Relaxed structures from a DFT study of the reaction AsH2C(CH3)3(g) → AsHC(CH3)3* + H* (dissociative adsorption; AsHC(CH3)3 goes to the Al atom and H to the As atom) at two bonded surface atoms (bare Al and bare As) on clean AlAs(110)

They can include metastable forms and reference structures, such as a clean host or a free molecule. Learned potentials proposed many of the starting structures, and made any amorphous part.

A slab (Al30As30H12), relaxed in r2SCAN+rVV10 with the first 24 atoms held:
72
Lattice="12.0183 0 0 0 11.331 0 0 0 27.5" pbc="T T F"
H 0 0.912 6
H 4.006 0.912 6
H 8.012 0.912 6
H 2.003 3.366 6.041
H 6.009 3.366 6.041
H 10.015 3.366 6.041
H 0 6.578 6
H 4.006 6.578 6
H 8.012 6.578 6
H 2.003 9.031 6.041
H 6.009 9.031 6.041
H 10.015 9.031 6.041
Al 0 0 7.29
Al 4.006 0 7.29
Al 8.012 0 7.29
As 2.003 4.249 7.29
As 6.009 4.249 7.29
As 10.015 4.249 7.29
Al 0 5.665 7.29
Al 4.006 5.665 7.29
Al 8.012 5.665 7.29
As 2.003 9.915 7.29
As 6.009 9.915 7.29
As 10.015 9.915 7.29
As 0.003 1.347 9.317
As 4.006 1.347 9.317
As 8.012 1.349 9.314
Al 2.004 2.763 9.268
Al 6.008 2.763 9.268
Al 10.017 2.76 9.266
As 0.001 7.013 9.316
As 4.007 7.014 9.316
As 8.012 7.012 9.316
Al 2.003 8.427 9.266
Al 6.009 8.428 9.268
Al 10.016 8.426 9.267
As 2.005 4.157 11.3
As 6.01 4.157 11.299
As 10.016 4.156 11.297
Al 0 5.586 11.288
Al 4.006 5.589 11.291
Al 8.014 5.586 11.288
As 2.005 9.822 11.299
As 6.011 9.824 11.298
As 10.017 9.823 11.299
Al 0.002 11.252 11.289
Al 4.007 11.254 11.291
Al 8.015 11.254 11.287
As 0.001 1.36 13.293
As 4.005 1.361 13.295
As 8.012 1.363 13.291
As 0.001 7.027 13.291
As 4.006 7.027 13.293
As 8.013 7.029 13.292
Al 2.002 2.785 13.379
Al 6.007 2.785 13.376
Al 10.015 2.783 13.374
Al 2.003 8.45 13.376
Al 10.016 8.45 13.375
Al 6.009 8.451 13.374
Al 0.005 5.18 14.843
Al 4.01 5.179 14.845
Al 8.016 5.176 14.836
Al 0.003 10.843 14.844
Al 4.008 10.842 14.842
Al 8.015 10.842 14.84
As 2.006 4.008 15.51
As 6.012 4.01 15.508
As 10.019 4.011 15.506
As 2.005 9.673 15.51
As 6.012 9.674 15.507
As 10.016 9.675 15.509

A slab (Al30As31C4H23), relaxed in r2SCAN+rVV10 with the first 24 atoms held:
88
Lattice="12.0183 0 0 0 11.331 0 0 0 27.5" pbc="T T F"
H 0 0.912 6
H 4.006 0.912 6
H 8.012 0.912 6
H 2.003 3.366 6.041
H 6.009 3.366 6.041
H 10.015 3.366 6.041
H 0 6.578 6
H 4.006 6.578 6
H 8.012 6.578 6
H 2.003 9.031 6.041
H 6.009 9.031 6.041
H 10.015 9.031 6.041
Al 0 0 7.29
Al 4.006 0 7.29
Al 8.012 0 7.29
As 2.003 4.249 7.29
As 6.009 4.249 7.29
As 10.015 4.249 7.29
Al 0 5.665 7.29
Al 4.006 5.665 7.29
Al 8.012 5.665 7.29
As 2.003 9.915 7.29
As 6.009 9.915 7.29
As 10.015 9.915 7.29
As 0 1.348 9.315
As 4.006 1.35 9.314
As 8.014 1.348 9.315
Al 2.003 2.765 9.27
Al 6.01 2.764 9.267
Al 10.016 2.763 9.268
As 0.001 7.013 9.317
As 4.006 7.006 9.322
As 8.012 7.014 9.316
Al 2.007 8.424 9.264
Al 6.005 8.424 9.266
Al 10.016 8.425 9.266
As 2.003 4.16 11.301
As 6.011 4.162 11.294
As 10.017 4.162 11.298
Al 0.003 5.59 11.294
Al 4.007 5.587 11.307
Al 8.013 5.59 11.291
As 2.004 9.821 11.294
As 6.009 9.821 11.298
As 10.016 9.816 11.3
Al -0.001 11.247 11.283
Al 8.015 11.248 11.283
Al 4.006 11.252 11.283
As 0.003 1.362 13.278
As 4.006 1.374 13.277
As 8.01 1.369 13.275
As 0.007 7.022 13.308
As 4.007 7.003 13.307
As 8.01 7.027 13.303
Al 2.002 2.795 13.38
Al 6.005 2.799 13.369
Al 10.016 2.782 13.368
Al 2.021 8.439 13.362
Al 5.994 8.44 13.368
Al 10.019 8.44 13.376
Al 8.01 5.161 14.839
Al 4.012 10.863 14.822
Al 8.033 10.862 14.826
Al 12.012 10.853 14.829
Al 0.01 5.156 14.851
Al 4 5.354 15.113
As 2.001 3.989 15.507
As 6.011 4.003 15.49
As 10.014 4 15.506
As 2.006 9.696 15.49
As 6.023 9.706 15.492
As 10.019 9.678 15.512
H 4.222 8.204 17.248
As 3.84 6.752 17.272
H 2.422 6.879 17.759
H 6.616 5.669 17.893
H 4.724 4.052 18.339
H 6.527 7.348 18.461
C 6.262 6.315 18.698
C 4.762 6.149 18.929
C 4.397 4.688 19.164
H 3.321 4.554 19.297
H 6.797 6.032 19.61
H 4.528 8.08 19.912
H 4.893 4.338 20.075
C 4.292 7.028 20.082
H 3.218 6.935 20.252
H 4.803 6.714 20.999

A slab (Al30As31C4H23), relaxed in r2SCAN+rVV10 with the first 24 atoms held:
88
Lattice="12.0183 0 0 0 11.331 0 0 0 27.5" pbc="T T F"
H 0 0.912 6
H 4.006 0.912 6
H 8.012 0.912 6
H 2.003 3.366 6.041
H 6.009 3.366 6.041
H 10.015 3.366 6.041
H 0 6.578 6
H 4.006 6.578 6
H 8.012 6.578 6
H 2.003 9.031 6.041
H 6.009 9.031 6.041
H 10.015 9.031 6.041
Al 0 0 7.29
Al 4.006 0 7.29
Al 8.012 0 7.29
As 2.003 4.249 7.29
As 6.009 4.249 7.29
As 10.015 4.249 7.29
Al 0 5.665 7.29
Al 4.006 5.665 7.29
Al 8.012 5.665 7.29
As 2.003 9.915 7.29
As 6.009 9.915 7.29
As 10.015 9.915 7.29
As 0 1.346 9.317
As 4.006 1.351 9.313
As 8.013 1.35 9.314
Al 2.003 2.764 9.266
Al 6.009 2.766 9.27
Al 10.017 2.763 9.268
As 0.001 7.016 9.315
As 4.006 7.004 9.326
As 8.012 7.011 9.318
Al 2.008 8.425 9.267
Al 6.005 8.422 9.262
Al 10.014 8.425 9.265
As 2.002 4.164 11.291
As 6.01 4.162 11.301
As 10.02 4.162 11.299
Al 0.002 5.594 11.291
Al 4.007 5.589 11.315
Al 8.014 5.588 11.294
As 2.005 9.82 11.301
As 6.008 9.822 11.287
As 10.013 9.816 11.299
Al 8.014 11.249 11.28
Al 12.016 11.244 11.285
Al 4.006 11.253 11.282
As 0.003 1.355 13.282
As 4.004 1.379 13.272
As 8.012 1.372 13.271
As 0.006 7.026 13.304
As 4.008 7.007 13.322
As 8.009 7.023 13.305
Al 1.998 2.794 13.359
Al 6.008 2.8 13.381
Al 10.019 2.782 13.37
Al 2.02 8.441 13.375
Al 5.997 8.441 13.352
Al 10.016 8.441 13.376
Al 0.001 5.159 14.841
Al 8.004 5.162 14.85
Al 0.004 10.847 14.84
Al 4.003 10.867 14.814
Al 8.037 10.862 14.816
Al 4.006 5.341 15.104
As 1.99 3.986 15.484
As 6.013 3.997 15.51
As 10.012 4.001 15.508
As 2.015 9.687 15.511
As 6.019 9.713 15.458
As 10.02 9.678 15.512
H 6.55 7.489 17.431
As 3.758 6.268 17.511
H 2.397 6.813 17.855
H 4.609 9.142 17.864
H 3.614 4.944 18.213
H 6.644 5.98 18.366
C 6.366 7.035 18.408
C 4.916 7.22 18.843
C 4.511 8.688 18.85
H 7.023 7.528 19.131
H 3.484 8.82 19.194
H 5.171 9.235 19.532
H 4.978 5.543 20.235
C 4.672 6.59 20.21
H 3.624 6.654 20.508
H 5.265 7.131 20.956

A slab (Al30As31C4H23), relaxed in r2SCAN+rVV10 with the first 24 atoms held:
88
Lattice="12.0183 0 0 0 11.331 0 0 0 27.5" pbc="T T F"
H 0 0.912 6
H 4.006 0.912 6
H 8.012 0.912 6
H 2.003 3.366 6.041
H 6.009 3.366 6.041
H 10.015 3.366 6.041
H 0 6.578 6
H 4.006 6.578 6
H 8.012 6.578 6
H 2.003 9.031 6.041
H 6.009 9.031 6.041
H 10.015 9.031 6.041
Al 0 0 7.29
Al 4.006 0 7.29
Al 8.012 0 7.29
As 2.003 4.249 7.29
As 6.009 4.249 7.29
As 10.015 4.249 7.29
Al 0 5.665 7.29
Al 4.006 5.665 7.29
Al 8.012 5.665 7.29
As 2.003 9.915 7.29
As 6.009 9.915 7.29
As 10.015 9.915 7.29
As 4.004 1.35 9.313
As 8.01 1.346 9.317
As 12.016 1.35 9.314
Al 2.001 2.766 9.271
Al 6.008 2.763 9.266
Al 10.012 2.764 9.269
As 4.004 7.005 9.326
As 8.01 7.015 9.316
As 12.017 7.012 9.318
Al 2.005 8.422 9.262
Al 6.002 8.424 9.268
Al 10.015 8.425 9.266
As 2 4.161 11.302
As 6.007 4.165 11.289
As 10.009 4.162 11.299
Al 4.002 5.588 11.314
Al 8.008 5.593 11.291
Al 12.016 5.588 11.294
As 2.001 9.823 11.287
As 6.005 9.82 11.301
As 10.015 9.816 11.299
Al 8.012 11.244 11.285
Al 12.015 11.25 11.281
Al 4.004 11.253 11.282
As -0.001 1.371 13.273
As 4.003 1.378 13.275
As 8.006 1.358 13.28
As 3.999 7.007 13.32
As 8.002 7.025 13.306
As 12.017 7.021 13.307
Al 2.001 2.801 13.383
Al 6.009 2.796 13.357
Al 10.009 2.782 13.369
Al 2.01 8.44 13.352
Al 5.987 8.441 13.376
Al 10.01 8.44 13.375
Al 8.008 5.158 14.842
Al 4.003 10.865 14.817
Al 8.004 10.852 14.838
Al 11.992 10.861 14.818
Al 0.005 5.16 14.853
Al 3.999 5.346 15.107
As 1.996 3.999 15.513
As 6.016 3.989 15.482
As 10.015 3.999 15.508
As 1.987 9.708 15.462
As 5.994 9.69 15.509
As 10.005 9.681 15.509
As 4.293 6.319 17.489
H 1.45 7.426 17.498
H 5.628 6.96 17.75
H 3.29 9.165 17.899
H 4.559 5.022 18.208
H 1.454 5.901 18.41
C 1.684 6.968 18.462
C 3.136 7.216 18.858
C 3.467 8.702 18.87
H 1.026 7.418 19.213
H 4.503 8.882 19.162
H 2.817 9.2 19.597
H 3.194 5.528 20.239
C 3.448 6.589 20.212
H 4.501 6.701 20.478
H 2.856 7.098 20.98
